Relaxed point defects in MgNiGa2 (Cmcm)

Each is one defect in a periodic cell, named by the atoms that it adds and removes. Nearby atoms may have rearranged, and its site needn't be the most stable one. Unless it was free, the lattice is the bulk crystal's, which may come from another functional.

One interstitial H atom (Ga8HMg4Ni4), relaxed in r2SCAN with the lattice free:
17
Lattice="5.8541 -4.5866 -0.0167 -7.7933 0.0155 -0.0032 -11.6927 -0.008 -6.9257" pbc="T T T"
Ga -9.617 -1.452 -6.612
Ga -13.676 -1.447 -6.605
H -11.693 -0.924 -6.3
Mg -9.712 -4.05 -5.228
Ni -7.751 -2.089 -5.191
Ni -11.643 -2.007 -5.244
Mg -5.774 -3.967 -5.064
Ga -9.683 -1.424 -3.851
Ga -5.813 -1.387 -3.844
Ga -7.768 -3.334 -3.102
Ga -3.836 -3.292 -3.121
Ni -5.801 -2.662 -1.764
Mg -7.77 -0.692 -1.8
Mg -3.837 -0.682 -1.807
Ni -1.9 -2.687 -1.736
Ga -3.861 -3.354 -0.401
Ga 0.053 -3.38 -0.415
